Relaxed structures from a DFT study of Fe on Ga's site at the Ga core of the 90° Shockley partial in GaAs (F-43m)

They can include metastable forms and reference structures, such as a clean host or a free molecule. Learned potentials proposed many of the starting structures, and made any amorphous part.

The defect in the dipole's cell (As288FeGa287, net moment 5 μB), relaxed in r2SCAN:
576
Lattice="19.6274 -19.6999 0.0151 21.968 19.6999 -0.0305 0 0 16.0337" pbc="T T T"
As 20.431 -16.825 0.01
Ga 22.723 -15.996 0.01
As 15.68 -13.529 0.01
As 22.623 -13.539 0.007
Ga 18.003 -12.708 0.011
As 10.981 -10.248 0.022
As 17.97 -10.248 0.008
Ga 20.291 -9.433 0.006
As 20.325 -6.974 0.006
As 27.201 -6.991 -0.001
Ga 22.643 -6.152 0.003
Ga 29.505 -6.204 0.019
Ga 8.597 -6.11 0.017
Ga 15.705 -6.136 0.001
As 8.505 -3.653 0.017
As 22.765 -3.691 0.001
As 29.562 -3.745 0.012
Ga 3.809 -2.864 0.014
Ga 18.193 -2.866 0.001
Ga 25.084 -2.863 -0.007
As 18.535 -0.422 0.001
Ga 1.104 0.416 0.022
As 35.445 2.828 0.003
As 21.141 2.872 -0.004
As 14.347 3.026 -0.009
Ga 23.471 3.71 -0.006
Ga 37.757 3.713 -0.012
Ga 16.638 3.752 -0.007
As 30.602 6.108 0.031
As 16.709 6.187 0.006
As 23.582 6.164 -0.003
Ga 19.001 6.991 -0.002
Ga 25.911 6.979 0.002
Ga 32.939 6.963 0
As 12.133 9.404 -0.014
As 19.023 9.438 0.002
As 25.947 9.44 -0.002
Ga 14.428 10.201 0.025
Ga 21.319 10.265 -0.007
Ga 28.273 10.265 0.01
As 21.279 12.72 -0.01
As 28.248 12.729 -0.006
Ga 16.686 13.462 -0.01
Ga 23.582 13.545 -0.012
As 23.472 16 -0.022
Ga 18.847 16.799 -0.02
As 3.445 -0.414 0.078
Ga 7.91 0.398 0.059
Ga 30.586 3.623 0.085
As 14.402 12.641 0.068
Ga 31.871 -3.017 0.215
Ga 13.891 0.631 0.276
As 32.428 -0.627 0.724
Ga 11.649 0.623 1.31
As 34.721 -0.616 1.742
Ga 12.18 -6.045 1.944
As 12.243 -3.563 1.853
As 28.791 -0.475 1.948
Ga 24.327 0.428 1.932
As 10.986 2.956 1.894
Ga 8.704 7.008 1.944
As 16.981 -16.815 2.011
Ga 19.287 -15.984 2.015
As 19.171 -13.532 2.012
As 26.046 -13.507 1.988
Ga 14.473 -12.741 2.016
Ga 21.477 -12.714 2.009
As 14.467 -10.258 2.009
As 21.44 -10.259 2.007
As 28.306 -10.26 1.988
Ga 30.616 -9.514 2
Ga 9.818 -9.384 2.03
Ga 16.803 -9.43 2.015
Ga 23.742 -9.434 2.006
As 30.605 -7.085 2.007
As 16.842 -6.962 2.019
As 23.77 -6.981 2.005
As 9.829 -6.892 2.017
Ga 19.179 -6.151 2.012
Ga 26.074 -6.175 2.001
As 5.024 -3.668 2.026
As 19.307 -3.69 2.017
As 26.167 -3.717 1.998
Ga 35.104 -3.036 2.007
Ga 21.644 -2.857 2.002
Ga 28.47 -2.933 2.013
Ga 14.686 -2.803 1.979
As 21.973 -0.408 1.984
Ga 17.502 0.415 2.031
Ga 39.27 0.432 1.971
As 4.239 2.872 1.999
As 17.711 2.871 2.001
As 24.637 2.875 1.987
Ga 34.155 3.577 2.008
Ga 20.015 3.699 2.002
Ga 27.009 3.673 1.997
Ga 6.494 3.753 1.961
Fe 13.228 3.786 1.978
As 27.088 6.142 2
As 34.101 6.078 1.995
As 13.265 6.192 1.996
As 20.126 6.154 2.002
Ga 29.436 6.948 2.041
Ga 15.559 6.976 2.009
Ga 22.434 6.988 2.002
As 15.578 9.415 2.025
As 22.471 9.446 2
As 29.463 9.435 2.014
Ga 17.868 10.236 2.007
Ga 24.786 10.273 2.001
As 17.829 12.685 2.006
As 24.76 12.734 1.995
Ga 20.114 13.522 1.996
Ga 27.079 13.572 2.001
As 20.002 15.976 1.983
Ga 22.282 16.816 1.98
As 21.955 19.273 1.985
Ga 32.889 -6.305 2.114
Ga 7.345 -2.789 2.064
As 15.212 -0.393 2.065
Ga 4.647 0.423 2.065
As 31.708 2.774 2.138
As 32.853 -3.874 2.239
As 7.03 -0.337 2.203
Ga 31.034 0.399 2.453
As 11.76 -0.355 3.637
Ga 11.192 -2.744 3.912
As 38.073 -0.429 3.914
Ga 27.646 0.407 3.903
Ga 35.691 0.417 3.879
As 14.273 2.861 3.949
Ga 9.86 3.807 3.924
As 9.847 6.236 3.942
As 20.439 -16.823 4.018
Ga 22.732 -15.995 4.021
As 15.677 -13.541 4.015
As 22.619 -13.544 4.014
Ga 18.001 -12.717 4.014
Ga 24.91 -12.723 4.007
As 10.982 -10.258 4.026
As 17.972 -10.258 4.013
As 24.865 -10.276 4.007
Ga 27.161 -9.48 3.997
Ga 13.306 -9.383 4.005
Ga 20.292 -9.44 4.011
As 20.329 -6.983 4.01
As 27.158 -7.046 4.005
As 13.325 -6.895 3.983
Ga 29.467 -6.337 4.01
Ga 22.641 -6.153 4.007
Ga 15.682 -6.106 4.021
Ga 8.674 -5.997 4.027
As 29.46 -3.92 4
As 36.235 -3.769 4.031
As 22.761 -3.698 4.003
As 15.779 -3.64 4.03
As 8.699 -3.49 4.031
Ga 3.783 -2.877 4.019
Ga 25.075 -2.875 3.998
Ga 18.162 -2.847 4.018
As 3.442 -0.422 4.018
As 25.348 -0.421 3.973
Ga 1.125 0.421 3.995
Ga 20.873 0.422 4.023
As 28.149 2.83 4.024
As 21.153 2.873 4.002
As 35.415 2.86 3.996
As 7.576 2.997 3.989
Ga 16.57 3.678 4.001
Ga 23.485 3.705 3.995
Ga 37.754 3.702 3.978
As 16.676 6.134 4.009
As 23.595 6.166 4
Ga 32.941 6.949 4.008
Ga 12.143 7.008 3.992
Ga 18.975 6.958 4.004
Ga 25.925 6.99 4.001
As 12.13 9.438 4.007
As 19.009 9.411 4.006
As 25.97 9.46 4.001
Ga 14.438 10.191 4.037
Ga 21.306 10.25 4.004
Ga 28.301 10.304 4.01
As 21.27 12.706 4
As 28.306 12.788 3.999
Ga 16.686 13.48 4.018
Ga 23.571 13.533 3.996
As 23.454 15.987 3.987
Ga 18.849 16.818 3.98
As 18.525 -0.404 4.075
Ga 14.06 0.39 4.061
Ga 30.569 3.614 4.132
As 30.597 6.101 4.073
As 14.421 12.621 4.078
Ga 31.669 -3.045 4.242
Ga 8.072 0.607 4.289
As 31.154 -0.639 4.77
Ga 10.31 0.601 5.33
As 28.851 -0.622 5.762
As 34.776 -0.48 5.927
Ga 39.248 0.421 5.928
As 10.941 2.923 5.905
As 16.959 -16.823 6.016
Ga 19.272 -15.996 6.02
As 19.161 -13.54 6.022
As 26.044 -13.504 6.025
Ga 14.509 -12.699 6.019
Ga 21.47 -12.723 6.02
As 21.432 -10.267 6.018
As 28.308 -10.26 6.002
As 14.485 -10.231 6.006
Ga 30.61 -9.489 6.028
Ga 9.818 -9.389 6.03
Ga 16.818 -9.421 6.015
Ga 23.733 -9.444 6.01
As 30.603 -7.057 6.037
As 16.855 -6.962 6.01
As 23.755 -6.994 6.013
As 9.828 -6.899 6.029
Ga 19.189 -6.151 6.013
Ga 26.06 -6.204 6.01
Ga 12.175 -6.049 6.007
As 26.127 -3.757 6.011
As 4.998 -3.698 6.015
As 19.318 -3.696 6.009
As 12.228 -3.562 6.005
Ga 28.426 -3.027 5.985
Ga 21.653 -2.863 6.009
Ga 35.077 -2.944 6.018
Ga 7.305 -2.809 6.014
As 21.989 -0.416 6.017
Ga 24.306 0.439 5.998
As 4.234 2.877 6.013
As 17.695 2.864 6.01
As 24.62 2.884 6.007
Ga 13.236 3.703 5.972
Ga 20.012 3.688 6.003
Ga 26.976 3.701 6.001
Ga 34.234 3.693 6.038
Ga 6.5 3.755 6.018
As 20.121 6.147 6.007
As 13.257 6.155 5.986
As 27.077 6.162 6.013
As 34.155 6.156 6.011
Ga 8.709 7.001 5.963
Ga 15.553 6.954 6.015
Ga 22.432 6.976 6.003
Ga 29.42 6.976 6.049
As 15.573 9.397 6.037
As 22.468 9.435 6.006
As 29.457 9.453 6.022
Ga 17.866 10.218 6.011
Ga 24.782 10.258 6.004
As 17.838 12.665 6.01
As 24.75 12.717 5.999
Ga 20.115 13.528 6.002
Ga 27.066 13.548 5.997
As 20.004 15.987 5.989
Ga 22.286 16.826 5.99
As 21.973 19.286 5.965
Ga 32.898 -6.293 6.092
Ga 14.642 -2.785 6.059
As 6.749 -0.4 6.094
Ga 4.469 0.414 6.055
Ga 17.326 0.419 6.073
As 32.866 -3.858 6.172
As 14.936 -0.339 6.208
As 31.908 2.826 6.152
Ga 32.55 0.444 6.459
As 10.199 -0.387 7.639
Ga 10.815 -2.773 7.913
As 25.507 -0.42 7.938
Ga 27.899 0.419 7.898
Ga 35.929 0.392 7.883
Ga 9.873 3.77 7.925
As 20.431 -16.825 8.027
Ga 22.723 -15.996 8.026
As 15.68 -13.529 8.027
As 22.623 -13.539 8.024
Ga 18.003 -12.708 8.028
Ga 24.906 -12.68 8.016
As 10.981 -10.248 8.038
As 17.97 -10.248 8.025
As 24.878 -10.236 8.016
Ga 13.315 -9.412 8.015
Ga 20.29 -9.433 8.023
Ga 27.182 -9.439 8.005
As 20.325 -6.974 8.023
As 27.201 -6.991 8.016
As 13.355 -6.94 7.99
Ga 22.642 -6.152 8.019
Ga 29.505 -6.204 8.034
Ga 8.595 -6.113 8.034
Ga 15.705 -6.14 8.019
As 36.226 -3.795 8.005
As 8.503 -3.657 8.034
As 15.834 -3.685 8.014
As 22.765 -3.691 8.018
As 29.562 -3.745 8.029
Ga 3.809 -2.865 8.031
Ga 18.193 -2.868 8.018
Ga 25.084 -2.863 8.01
As 18.537 -0.424 8.018
As 38.224 -0.436 7.965
Ga 1.104 0.416 8.038
Ga 20.856 0.422 8.001
As 35.445 2.829 8.02
As 7.629 2.878 7.999
As 21.142 2.871 8.012
As 28.185 2.858 7.982
As 14.362 2.997 8.011
Ga 16.643 3.75 8.016
Ga 23.472 3.709 8.01
Ga 37.757 3.713 8.005
As 30.602 6.108 8.047
As 9.841 6.204 7.961
As 16.71 6.185 8.021
As 23.581 6.164 8.014
Ga 12.139 6.975 7.987
Ga 19.003 6.99 8.014
Ga 25.911 6.978 8.018
Ga 32.939 6.963 8.017
As 12.133 9.407 8.002
As 19.022 9.437 8.019
As 25.947 9.439 8.015
Ga 14.429 10.202 8.041
Ga 21.319 10.265 8.01
Ga 28.272 10.264 8.027
As 21.279 12.72 8.007
As 28.246 12.728 8.011
Ga 16.686 13.463 8.007
Ga 23.582 13.544 8.004
As 23.472 16 7.995
Ga 18.847 16.799 7.996
As 3.445 -0.415 8.094
Ga 7.908 0.398 8.075
Ga 30.586 3.623 8.102
As 14.403 12.642 8.084
Ga 31.871 -3.017 8.232
Ga 13.89 0.615 8.291
As 32.428 -0.626 8.741
Ga 11.644 0.608 9.322
As 34.722 -0.616 9.758
As 12.242 -3.566 9.869
Ga 24.328 0.428 9.949
As 10.97 2.93 9.912
As 16.981 -16.814 10.028
Ga 19.287 -15.984 10.032
As 19.17 -13.532 10.029
As 26.046 -13.507 10.004
Ga 14.472 -12.741 10.033
Ga 21.477 -12.714 10.026
As 14.467 -10.259 10.026
As 21.44 -10.259 10.024
As 28.305 -10.26 10.005
Ga 30.615 -9.512 10.016
Ga 9.817 -9.385 10.047
Ga 16.803 -9.431 10.032
Ga 23.742 -9.433 10.023
As 30.605 -7.083 10.024
As 16.842 -6.964 10.037
As 23.77 -6.981 10.022
As 9.829 -6.894 10.033
Ga 19.179 -6.152 10.029
Ga 26.074 -6.175 10.018
Ga 12.18 -6.047 9.96
As 5.024 -3.668 10.043
As 19.308 -3.691 10.034
As 26.167 -3.717 10.015
Ga 35.104 -3.035 10.024
Ga 21.644 -2.857 10.019
Ga 28.47 -2.933 10.029
Ga 14.686 -2.809 9.997
As 28.791 -0.475 9.965
As 21.974 -0.409 10.001
Ga 17.503 0.411 10.049
Ga 39.27 0.432 9.988
As 4.238 2.872 10.016
As 17.719 2.868 10.02
As 24.638 2.875 10.003
Ga 34.155 3.577 10.025
Ga 20.021 3.699 10.02
Ga 27.009 3.673 10.014
Ga 6.492 3.753 9.976
Ga 13.21 3.82 9.983
As 27.088 6.142 10.017
As 34.101 6.078 10.012
As 13.27 6.238 10.015
As 20.128 6.154 10.019
Ga 8.704 7.008 9.961
Ga 15.574 6.982 10.025
Ga 22.435 6.988 10.019
As 15.58 9.418 10.041
As 22.471 9.446 10.017
As 29.463 9.435 10.031
Ga 17.869 10.239 10.024
Ga 24.786 10.273 10.018
As 17.83 12.687 10.023
As 24.76 12.734 10.012
Ga 20.115 13.524 10.013
Ga 27.078 13.571 10.018
As 20.003 15.977 10
Ga 22.283 16.817 9.997
As 21.956 19.274 10.002
Ga 32.889 -6.305 10.131
Ga 7.345 -2.791 10.081
As 15.214 -0.4 10.08
Ga 4.646 0.423 10.082
Ga 29.436 6.948 10.058
As 7.029 -0.338 10.219
As 31.708 2.774 10.155
As 32.853 -3.873 10.256
Ga 31.034 0.399 10.47
As 11.757 -0.361 11.651
Ga 11.193 -2.749 11.93
As 38.073 -0.429 11.931
Ga 27.646 0.407 11.92
Ga 35.691 0.417 11.896
Ga 9.857 3.8 11.94
As 20.439 -16.823 12.035
Ga 22.732 -15.995 12.038
As 15.677 -13.541 12.032
As 22.619 -13.544 12.031
Ga 18.001 -12.717 12.032
Ga 24.91 -12.723 12.023
As 10.982 -10.258 12.044
As 17.972 -10.258 12.031
As 24.865 -10.276 12.024
Ga 27.16 -9.48 12.014
Ga 13.306 -9.383 12.022
Ga 20.292 -9.44 12.028
As 20.329 -6.983 12.027
As 27.158 -7.046 12.022
As 13.325 -6.895 12.001
Ga 29.467 -6.337 12.028
Ga 22.642 -6.154 12.024
Ga 15.682 -6.107 12.039
Ga 8.674 -5.998 12.044
As 29.46 -3.92 12.018
As 36.235 -3.768 12.048
As 22.761 -3.698 12.02
As 15.78 -3.64 12.049
As 8.7 -3.491 12.048
Ga 3.784 -2.876 12.036
Ga 25.075 -2.875 12.015
Ga 18.163 -2.848 12.035
As 3.442 -0.422 12.035
As 25.348 -0.421 11.99
Ga 1.125 0.422 12.012
Ga 20.875 0.422 12.039
As 28.149 2.83 12.041
As 14.288 2.867 11.965
As 21.156 2.873 12.019
As 35.415 2.86 12.013
As 7.574 2.997 12.006
Ga 16.582 3.684 12.016
Ga 23.487 3.705 12.012
Ga 37.754 3.702 11.995
As 16.681 6.138 12.027
As 9.846 6.232 11.958
As 23.596 6.166 12.017
Ga 32.941 6.949 12.025
Ga 12.136 7.015 12.018
Ga 18.98 6.961 12.022
Ga 25.926 6.99 12.018
As 12.128 9.442 12.025
As 19.01 9.413 12.023
As 25.97 9.46 12.017
Ga 21.307 10.251 12.021
Ga 28.301 10.305 12.027
As 21.27 12.706 12.016
As 28.307 12.788 12.016
Ga 16.687 13.481 12.035
Ga 23.572 13.533 12.013
As 23.454 15.987 12.004
Ga 18.849 16.819 11.997
As 18.527 -0.405 12.093
Ga 14.056 0.394 12.067
Ga 30.569 3.615 12.149
As 30.596 6.101 12.09
Ga 14.438 10.192 12.054
As 14.421 12.622 12.095
Ga 31.669 -3.044 12.259
Ga 8.069 0.607 12.305
As 31.154 -0.639 12.787
Ga 10.308 0.598 13.343
As 28.851 -0.622 13.779
As 34.776 -0.48 13.944
Ga 39.248 0.421 13.945
As 10.942 2.92 13.921
As 16.959 -16.823 14.033
Ga 19.273 -15.996 14.037
As 19.161 -13.54 14.039
As 26.043 -13.504 14.041
Ga 14.509 -12.698 14.036
Ga 21.47 -12.723 14.037
As 21.432 -10.267 14.035
As 28.308 -10.261 14.018
As 14.485 -10.231 14.023
Ga 30.61 -9.488 14.046
Ga 9.818 -9.388 14.047
Ga 16.818 -9.421 14.033
Ga 23.734 -9.444 14.027
As 16.856 -6.962 14.028
As 23.756 -6.994 14.03
As 9.829 -6.898 14.046
Ga 19.189 -6.151 14.03
Ga 26.06 -6.204 14.028
Ga 12.176 -6.048 14.025
As 26.127 -3.757 14.028
As 4.999 -3.698 14.032
As 19.318 -3.696 14.026
As 12.23 -3.561 14.023
Ga 28.426 -3.027 14.002
Ga 21.654 -2.863 14.026
Ga 35.077 -2.944 14.035
Ga 7.306 -2.809 14.031
As 21.989 -0.416 14.035
Ga 24.307 0.44 14.015
As 4.233 2.877 14.03
As 17.698 2.865 14.025
As 24.621 2.885 14.025
Ga 13.233 3.71 13.974
Ga 20.015 3.689 14.02
Ga 26.976 3.701 14.018
Ga 6.498 3.756 14.034
As 20.122 6.148 14.025
As 13.256 6.16 14.005
As 27.077 6.162 14.03
As 34.155 6.156 14.028
Ga 8.709 7 13.979
Ga 15.553 6.956 14.033
Ga 22.433 6.977 14.021
As 22.468 9.435 14.023
As 29.457 9.453 14.039
Ga 17.866 10.219 14.028
Ga 24.783 10.259 14.021
As 17.838 12.666 14.026
As 24.751 12.718 14.016
Ga 20.115 13.529 14.018
Ga 27.066 13.549 14.014
As 20.004 15.987 14.006
Ga 22.286 16.826 14.006
As 21.973 19.286 13.982
As 30.603 -7.057 14.055
Ga 32.898 -6.293 14.109
Ga 14.642 -2.777 14.075
As 6.75 -0.4 14.113
Ga 4.469 0.414 14.072
Ga 17.328 0.421 14.088
Ga 34.234 3.693 14.055
Ga 29.421 6.976 14.066
As 15.573 9.398 14.054
As 32.866 -3.859 14.189
As 14.935 -0.326 14.218
As 31.908 2.826 14.169
Ga 32.55 0.444 14.476
As 10.203 -0.378 15.657
Ga 10.818 -2.768 15.932
Ga 27.899 0.419 15.915
Ga 35.929 0.392 15.9
Ga 9.87 3.77 15.938
Ga 24.906 -12.68 16.033
As 24.879 -10.237 16.033
Ga 13.315 -9.411 16.032
Ga 27.183 -9.439 16.022
As 13.356 -6.939 16.008
As 36.226 -3.796 16.021
As 15.833 -3.68 16.03
As 25.507 -0.42 15.955
As 38.224 -0.436 15.982
Ga 20.855 0.423 16.018
As 7.627 2.878 16.015
As 28.186 2.859 16
As 9.841 6.203 15.977
Ga 12.142 6.97 16.013
